Relaxed crystal structures

YZr4Pb3Se (Cmcm), relaxed in r2SCAN:
{"group": "Cmcm", "cell": {"a": 15.214, "b": 8.855, "c": 6.202}, "sites": [["Zr", "8e", 0.3313, 0, 0], ["Zr", "8g", 0.1301, 0.8716, 0.25], ["Y", "4c", 0, 0.2621, 0.25], ["Pb", "4c", 0, 0.6097, 0.25], ["Pb", "8g", 0.3004, 0.6986, 0.25], ["Se", "4a", 0, 0, 0]]}

Zr6Pb2Se (P-62m), relaxed in r2SCAN:
{"group": "P-62m", "cell": {"a": 7.777, "c": 3.828}, "sites": [["Zr", "3f", 0.2475, 0, 0], ["Zr", "3g", 0.6193, 0, 0.5], ["Pb", "2c", "1/3", "2/3", 0], ["Se", "1b", 0, 0, 0.5]]}

YZr5Pb2Se (Amm2), relaxed in r2SCAN:
{"group": "Amm2", "cell": {"a": 4.015, "b": 13.428, "c": 7.717}, "sites": [["Zr", "2a", 0, 0, 0.243], ["Zr", "4d", 0, 0.1211, 0.884], ["Y", "2b", 0.5, 0, 0.6059], ["Zr", "4e", 0.5, 0.3073, 0.6939], ["Pb", "4d", 0, 0.3299, 0.9991], ["Se", "2b", 0.5, 0, 0.0022]]}

PbZr5Te3Se (P3m1), relaxed in r2SCAN:
{"group": "P3m1", "cell": {"a": 3.673, "c": 20.118}, "sites": [["Pb", "1a", 0, 0, 0], ["Te", "1a", 0, 0, 0.2128], ["Se", "1a", 0, 0, 0.4011], ["Te", "1a", 0, 0, 0.5889], ["Te", "1a", 0, 0, 0.7875], ["Zr", "1b", "1/3", "2/3", 0.1152], ["Zr", "1b", "1/3", "2/3", 0.3124], ["Zr", "1b", "1/3", "2/3", 0.4899], ["Zr", "1b", "1/3", "2/3", 0.688], ["Zr", "1b", "1/3", "2/3", 0.8848]]}

PbZr5Te3Se (P1), no spin, relaxed in r2SCAN:
{"group": "P1", "cell": {"a": 6.531, "b": 5.406, "c": 7.595, "alpha": 80.68, "beta": 64.64, "gamma": 90.07}, "sites": [["Pb", "1a", 0, 0, 0], ["Te", "1a", 0.3974, 0.1876, 0.203], ["Se", "1a", 0.7918, 0.396, 0.4058], ["Te", "1a", 0.1921, 0.599, 0.6092], ["Te", "1a", 0.5958, 0.792, 0.8124], ["Zr", "1a", 0.6387, 0.895, 0.4087], ["Zr", "1a", 0.0234, 0.1046, 0.5956], ["Zr", "1a", 0.4424, 0.2998, 0.792], ["Zr", "1a", 0.8304, 0.4922, 0.0183], ["Zr", "1a", 0.2124, 0.6814, 0.2137]]}

Zr5Bi3Se (P63/mcm), no spin, relaxed in r2SCAN:
{"group": "P6_3/mcm", "cell": {"a": 8.686, "c": 6.259}, "sites": [["Zr", "4d", "1/3", "2/3", 0], ["Zr", "6g", 0.2567, 0, 0.25], ["Bi", "6g", 0.6047, 0, 0.25], ["Se", "2b", 0, 0, 0]]}

YZr5Pb2Se (Amm2), no spin, relaxed in r2SCAN:
{"group": "Amm2", "cell": {"a": 3.898, "b": 13.581, "c": 7.855}, "sites": [["Y", "2a", 0, 0, 0.258], ["Zr", "4d", 0, 0.1265, 0.8864], ["Zr", "2b", 0.5, 0, 0.6296], ["Zr", "4e", 0.5, 0.2969, 0.706], ["Pb", "4d", 0, 0.3347, 0.0128], ["Se", "2b", 0.5, 0, 0.9957]]}

LuZr4Pb3Se (P-31m), relaxed in r2SCAN:
{"group": "P-31m", "cell": {"a": 8.734, "c": 6.245}, "sites": [["Lu", "2c", "1/3", "2/3", 0], ["Zr", "2d", "1/3", "2/3", 0.5], ["Zr", "6k", 0.2584, 0, 0.256], ["Pb", "6k", 0.6049, 0, 0.2513], ["Se", "1a", 0, 0, 0], ["Se", "1b", 0, 0, 0.5]]}
